Relaxed point defects in ScRbS2 (P63/mmc)

Each is one defect in a periodic cell, named by the atoms that it adds and removes. Nearby atoms may have rearranged, and its site needn't be the most stable one. Unless it was free, the lattice is the bulk crystal's, which may come from another functional.

One Rb vacancy (Rb31S64Sc32, charge -1), relaxed in r2SCAN:
127
Lattice="0 0 15.1671 15.393 0 0 7.6965 13.3308 0" pbc="T T T"
Sc 3.831 0.01 -0.001
Sc 11.562 0.01 -0.001
Sc 5.771 3.329 0.002
Sc 9.622 3.329 0.002
Sc 15.393 6.644 -0.001
Sc 7.696 6.665 0
Sc 11.548 6.665 0.002
Sc 19.238 6.666 0.002
Sc 9.622 10 0.002
Sc 13.472 9.999 0.01
Sc 17.314 9.999 0.011
Sc 21.164 10.001 0.002
Sc 15.393 13.328 0.011
S 1.91 1.118 1.337
S 13.482 1.119 1.337
S 15.393 4.427 1.338
S 5.761 1.117 1.399
S 9.633 1.117 1.399
S 3.845 4.442 1.375
S 7.696 4.447 1.389
S 11.547 4.442 1.376
S 5.775 7.773 1.39
S 9.617 7.774 1.39
S 13.469 7.763 1.399
S 17.316 7.762 1.399
S 7.696 11.111 1.376
S 11.533 11.116 1.398
S 15.393 11.109 1.41
S 19.251 11.115 1.398
Rb 3.687 2.216 3.792
Rb 7.697 2.226 3.792
Rb 11.707 2.216 3.792
Rb 13.552 5.417 3.792
Rb 17.233 5.416 3.792
Rb 5.757 5.545 3.792
Rb 9.636 5.545 3.792
Rb 7.696 8.903 3.792
Rb 11.541 8.885 3.792
Rb 15.393 8.865 3.792
Rb 19.244 8.885 3.792
Rb 13.448 12.231 3.792
Rb 17.338 12.232 3.792
Rb 9.544 12.361 3.792
Rb 21.241 12.361 3.792
S 1.91 1.118 6.247
S 5.761 1.116 6.185
S 9.633 1.117 6.185
S 13.483 1.118 6.247
S 3.845 4.442 6.208
S 7.696 4.447 6.194
S 11.547 4.441 6.208
S 15.393 4.427 6.245
S 5.775 7.773 6.194
S 9.617 7.774 6.194
S 13.469 7.762 6.185
S 17.316 7.762 6.185
S 7.697 11.11 6.207
S 11.534 11.116 6.186
S 15.393 11.109 6.174
S 19.251 11.115 6.186
Sc 3.831 0.01 7.584
Sc 11.562 0.01 7.584
Sc 15.392 0.016 7.595
Sc 5.771 3.329 7.582
Sc 9.622 3.329 7.582
Sc 13.485 3.324 7.595
Sc 17.301 3.324 7.595
Sc 15.393 6.644 7.584
Sc 7.696 6.665 7.584
Sc 11.548 6.665 7.582
Sc 19.238 6.666 7.582
Sc 9.622 10 7.582
Sc 13.472 9.999 7.573
Sc 17.314 9.999 7.573
Sc 21.164 10.001 7.581
Sc 15.394 13.328 7.573
S 3.862 2.225 8.988
S 7.697 2.212 8.969
S 11.532 2.225 8.988
S 15.393 2.22 9.016
S 5.773 5.555 8.975
S 9.62 5.555 8.975
S 13.459 5.566 8.989
S 17.328 5.565 8.988
S 7.696 8.885 8.975
S 11.553 8.892 8.968
S 15.393 8.889 8.963
S 19.234 8.892 8.968
S 9.625 12.206 8.988
S 13.472 12.219 8.963
S 17.315 12.218 8.963
S 21.16 12.206 8.988
Rb 1.935 1.104 11.376
Rb 5.786 1.095 11.375
Rb 9.608 1.095 11.375
Rb 13.458 1.104 11.375
Rb 3.852 4.445 11.375
Rb 7.697 4.435 11.375
Rb 11.541 4.445 11.375
Rb 15.393 4.456 11.375
Rb 5.765 7.78 11.375
Rb 9.628 7.781 11.375
Rb 13.476 7.796 11.375
Rb 17.31 7.795 11.375
Rb 7.696 11.103 11.375
Rb 11.565 11.105 11.375
Rb 15.393 11.108 11.375
Rb 19.221 11.104 11.375
S 15.393 2.221 13.735
S 3.862 2.225 13.763
S 7.696 2.213 13.782
S 11.532 2.225 13.763
S 5.773 5.555 13.776
S 9.62 5.555 13.776
S 13.459 5.566 13.762
S 17.328 5.565 13.763
S 7.696 8.886 13.776
S 11.553 8.891 13.783
S 15.393 8.889 13.788
S 19.233 8.892 13.782
S 9.625 12.206 13.763
S 13.472 12.219 13.788
S 17.315 12.219 13.788
S 21.16 12.206 13.762
Sc 15.392 0.016 15.155
Sc 13.485 3.325 15.156
Sc 17.301 3.323 15.156
